Relaxed surfaces of FeCu4Ni15 (P4/n)

Miller indices refer to the conventional cell with roughly a = 5.5 Å, c = 14.0 Å. A slab's termination, or an adsorbate's site, needn't be the most stable one. Unless it was free, the lattice is the bulk crystal's, which may come from another functional.

A (001) slab (8 Cu, 2 Fe and 30 Ni atoms, net moment 24.8 μB), relaxed in RPBE:
40
Lattice="5.667 0 0 0 5.667 0 0 0 26.5877" pbc="T T F"
Cu 4.785 0.278 7.104
Cu 3.715 2.555 7.104
Cu 0.278 3.715 7.104
Cu 2.555 4.785 7.104
Fe 1.417 1.417 7.265
Ni 3.112 0.851 8.881
Ni 5.389 1.982 8.881
Ni 1.982 3.112 8.881
Ni 4.25 4.25 8.915
Ni 0.851 5.389 8.881
Ni 4.82 0.284 10.657
Ni 1.417 1.417 10.661
Ni 3.681 2.55 10.657
Ni 0.284 3.681 10.657
Ni 2.55 4.82 10.657
Ni 3.117 0.855 12.414
Ni 5.383 1.978 12.414
Ni 1.978 3.117 12.414
Ni 4.25 4.25 12.407
Ni 0.855 5.383 12.414
Ni 4.812 0.284 14.174
Ni 1.417 1.417 14.18
Ni 3.689 2.55 14.174
Ni 0.284 3.689 14.174
Ni 2.55 4.812 14.174
Ni 3.117 0.847 15.931
Ni 5.383 1.986 15.931
Ni 1.986 3.117 15.931
Ni 4.25 4.25 15.926
Ni 0.847 5.383 15.931
Ni 4.816 0.278 17.707
Ni 1.417 1.417 17.672
Ni 3.685 2.555 17.707
Ni 0.278 3.685 17.707
Ni 2.555 4.816 17.707
Fe 4.25 4.25 19.323
Cu 3.112 0.882 19.484
Cu 5.389 1.952 19.484
Cu 1.952 3.112 19.484
Cu 0.882 5.389 19.484

A (001) slab with O added as an adsorbate (8 Cu, 2 Fe, 30 Ni and 1 O atoms, net moment 25 μB), relaxed in RPBE with the first 30 atoms held:
41
Lattice="5.667 0 0 0 5.667 0 0 0 26.5877" pbc="T T F"
Cu 4.785 0.278 5.854
Cu 3.715 2.555 5.854
Cu 0.278 3.715 5.854
Cu 2.555 4.785 5.854
Fe 1.417 1.417 6.015
Ni 3.112 0.851 7.631
Ni 5.389 1.982 7.631
Ni 1.982 3.112 7.631
Ni 0.851 5.389 7.631
Ni 4.25 4.25 7.665
Ni 4.82 0.284 9.407
Ni 1.417 1.417 9.411
Ni 3.681 2.55 9.407
Ni 0.284 3.681 9.407
Ni 2.55 4.82 9.407
Ni 3.117 0.855 11.164
Ni 5.383 1.978 11.164
Ni 1.978 3.117 11.164
Ni 4.25 4.25 11.157
Ni 0.855 5.383 11.164
Ni 4.812 0.284 12.924
Ni 1.417 1.417 12.93
Ni 3.689 2.55 12.924
Ni 0.284 3.689 12.924
Ni 2.55 4.812 12.924
Ni 3.117 0.847 14.681
Ni 5.383 1.986 14.681
Ni 1.986 3.117 14.681
Ni 4.25 4.25 14.676
Ni 0.847 5.383 14.681
Ni 1.415 1.402 16.433
Ni 0.281 3.685 16.364
Ni 4.827 0.281 16.473
Ni 3.674 2.57 16.472
Ni 2.567 4.808 16.451
Cu 3.114 0.86 18.202
Fe 4.311 4.236 18.165
Cu 5.391 1.936 18.281
Cu 1.968 3.117 18.272
Cu 0.906 5.403 18.286
O 0.108 3.732 19.212

A (001) slab with O added as an adsorbate (8 Cu, 2 Fe, 30 Ni and 1 O atoms, net moment 24.6 μB), relaxed in RPBE with the first 30 atoms held:
41
Lattice="5.667 0 0 0 5.667 0 0 0 26.5877" pbc="T T F"
Cu 4.785 0.278 5.854
Cu 3.715 2.555 5.854
Cu 0.278 3.715 5.854
Cu 2.555 4.785 5.854
Fe 1.417 1.417 6.015
Ni 3.112 0.851 7.631
Ni 5.389 1.982 7.631
Ni 1.982 3.112 7.631
Ni 0.851 5.389 7.631
Ni 4.25 4.25 7.665
Ni 4.82 0.284 9.407
Ni 1.417 1.417 9.411
Ni 3.681 2.55 9.407
Ni 0.284 3.681 9.407
Ni 2.55 4.82 9.407
Ni 3.117 0.855 11.164
Ni 5.383 1.978 11.164
Ni 1.978 3.117 11.164
Ni 4.25 4.25 11.157
Ni 0.855 5.383 11.164
Ni 4.812 0.284 12.924
Ni 1.417 1.417 12.93
Ni 3.689 2.55 12.924
Ni 0.284 3.689 12.924
Ni 2.55 4.812 12.924
Ni 3.117 0.847 14.681
Ni 5.383 1.986 14.681
Ni 1.986 3.117 14.681
Ni 4.25 4.25 14.676
Ni 0.847 5.383 14.681
Ni 4.805 0.263 16.436
Ni 1.416 1.433 16.427
Ni 3.681 2.564 16.432
Ni 2.552 4.799 16.432
Ni 0.284 3.682 16.459
Cu 3.102 0.854 18.187
Cu 5.385 1.949 18.197
Fe 4.199 4.216 18.192
Cu 0.826 5.397 18.192
Cu 1.911 3.09 18.367
O 3.247 3.792 19.575

A (001) slab with CO added as an adsorbate (1 C, 8 Cu, 2 Fe, 30 Ni and 1 O atoms, net moment 23.3 μB), relaxed in RPBE with the first 30 atoms held:
42
Lattice="5.667 0 0 0 5.667 0 0 0 26.5877" pbc="T T F"
Cu 4.785 0.278 5.854
Cu 3.715 2.555 5.854
Cu 0.278 3.715 5.854
Cu 2.555 4.785 5.854
Fe 1.417 1.417 6.015
Ni 3.112 0.851 7.631
Ni 5.389 1.982 7.631
Ni 1.982 3.112 7.631
Ni 0.851 5.389 7.631
Ni 4.25 4.25 7.665
Ni 4.82 0.284 9.407
Ni 1.417 1.417 9.411
Ni 3.681 2.55 9.407
Ni 0.284 3.681 9.407
Ni 2.55 4.82 9.407
Ni 3.117 0.855 11.164
Ni 5.383 1.978 11.164
Ni 1.978 3.117 11.164
Ni 4.25 4.25 11.157
Ni 0.855 5.383 11.164
Ni 4.812 0.284 12.924
Ni 1.417 1.417 12.93
Ni 3.689 2.55 12.924
Ni 0.284 3.689 12.924
Ni 2.55 4.812 12.924
Ni 3.117 0.847 14.681
Ni 5.383 1.986 14.681
Ni 1.986 3.117 14.681
Ni 4.25 4.25 14.676
Ni 0.847 5.383 14.681
Ni 4.814 0.281 16.438
Ni 1.417 1.417 16.435
Ni 3.687 2.553 16.438
Ni 0.281 3.687 16.438
Ni 2.553 4.814 16.438
Cu 3.116 0.849 18.232
Cu 5.384 1.985 18.232
Cu 1.985 3.117 18.232
Fe 4.25 4.25 18.159
Cu 0.849 5.384 18.232
C 4.25 4.252 19.957
O 4.249 4.253 21.125
